Relaxed structures from a DFT study of a free-standing (100) film of 6 cation layers cut from polar orthorhombic (Pca21) Hf0.5Zr0.5O2; polar axis c, Hf and Zr in alternate planes, with 1 H2O taken up on each face per 26 Å² cell

They can include metastable forms, forms that only their symmetry keeps from distorting, and reference structures, such as a clean host or a free molecule. Many lattices were held, and may come from another functional. Learned potentials proposed many of the starting structures, and made any amorphous part.

A film (4 H, 6 Hf, 26 O and 6 Zr atoms), relaxed in r2SCAN+rVV10:
42
Lattice="5.0387 0 0 0 5.0614 0 0 0 30.7" pbc="T T F"
H 3.421 4.299 6.983
O 2.816 4.81 7.522
H 0.94 1.034 7.595
O 2.207 2.25 7.738
O 0.246 0.402 7.901
Zr 1.372 3.73 8.697
Hf 3.56 1.215 8.861
O 4.614 2.986 9.266
O 2.284 5.036 10.038
O 2.349 2.48 10.289
O 4.701 0.467 10.626
Zr 3.715 3.748 11.229
Hf 1.333 1.169 11.58
O 0.343 2.986 12.058
O 2.708 4.964 12.629
O 2.686 2.417 12.863
O 0.319 0.451 13.304
Zr 1.335 3.686 13.873
Hf 3.676 1.154 14.205
O 4.673 2.964 14.717
O 2.32 4.955 15.25
O 2.32 2.406 15.474
O 4.701 0.442 15.953
Zr 3.694 3.677 16.503
Hf 1.353 1.138 16.836
O 0.355 2.953 17.366
O 2.698 4.944 17.859
O 2.722 2.39 18.093
O 0.331 0.443 18.614
Zr 1.329 3.668 19.128
Hf 3.711 1.178 19.477
O 4.694 2.94 20.054
O 2.353 4.989 20.431
O 2.293 2.448 20.679
O 4.649 0.411 21.408
Zr 3.573 3.697 21.865
Hf 1.398 1.145 21.995
O 0.284 2.825 22.801
O 2.202 4.702 22.973
H 0.968 3.465 23.118
O 2.826 2.18 23.189
H 3.431 1.658 23.717

A film (4 H, 6 Hf, 26 O and 6 Zr atoms), relaxed in r2SCAN+rVV10:
42
Lattice="5.0387 0 0 0 5.0614 0 0 0 30.8" pbc="T T F"
H 3.449 4.316 7.022
H 0.968 1.048 7.635
O 2.845 4.825 7.564
O 2.237 2.266 7.777
O 0.274 0.417 7.941
Zr 1.401 3.745 8.737
Hf 3.587 1.23 8.902
O 4.642 3.001 9.307
O 2.308 5.052 10.078
O 2.374 2.495 10.329
O 4.725 0.482 10.666
Zr 3.738 3.764 11.268
Hf 1.356 1.184 11.62
O 0.364 3 12.098
O 2.727 4.978 12.669
O 2.704 2.433 12.902
O 0.336 0.465 13.343
Zr 1.349 3.7 13.912
Hf 3.689 1.165 14.243
O 4.687 2.977 14.756
O 2.332 4.969 15.29
O 2.333 2.419 15.51
O 4.711 0.455 15.988
Zr 3.708 3.688 16.539
Hf 1.356 1.157 16.874
O 0.367 2.968 17.4
O 2.708 4.96 17.899
O 2.732 2.406 18.13
O 0.33 0.445 18.643
Zr 1.354 3.695 19.17
Hf 3.693 1.158 19.506
O 4.72 2.919 20.081
O 2.344 5.001 20.481
O 2.328 2.461 20.709
O 4.653 0.398 21.427
Zr 3.715 3.645 21.872
Hf 1.344 1.279 22.035
O 0.272 2.834 22.747
O 2.162 4.736 23.089
O 2.816 2.204 23.239
H 1.526 4.007 23.282
H 3.435 1.711 23.778

A film (4 H, 6 Hf, 26 O and 6 Zr atoms), relaxed in r2SCAN+rVV10:
42
Lattice="5.0387 0 0 0 5.0614 0 0 0 30.7" pbc="T T F"
H 3.467 4.311 6.989
H 1.574 1.548 7.426
O 2.835 4.813 7.505
O 2.211 2.258 7.667
O 0.268 0.374 7.972
Zr 1.313 3.886 8.69
Hf 3.697 1.161 8.88
O 4.636 2.956 9.273
O 2.335 5.037 10.043
O 2.361 2.475 10.278
O 4.749 0.424 10.624
Zr 3.707 3.71 11.232
Hf 1.37 1.179 11.575
O 0.352 2.971 12.062
O 2.728 4.962 12.625
O 2.703 2.417 12.861
O 0.34 0.451 13.305
Zr 1.34 3.688 13.869
Hf 3.694 1.147 14.203
O 4.683 2.962 14.716
O 2.333 4.952 15.247
O 2.329 2.403 15.468
O 4.712 0.439 15.95
Zr 3.7 3.674 16.5
Hf 1.363 1.137 16.831
O 0.363 2.951 17.361
O 2.707 4.943 17.855
O 2.73 2.389 18.087
O 0.339 0.442 18.609
Zr 1.336 3.667 19.122
Hf 3.719 1.176 19.471
O 4.701 2.939 20.047
O 2.36 4.987 20.425
O 2.3 2.447 20.671
O 4.656 0.41 21.4
Zr 3.581 3.696 21.858
Hf 1.405 1.143 21.988
O 0.29 2.823 22.794
O 2.21 4.701 22.966
H 0.974 3.462 23.112
O 2.832 2.18 23.182
H 3.436 1.657 23.711
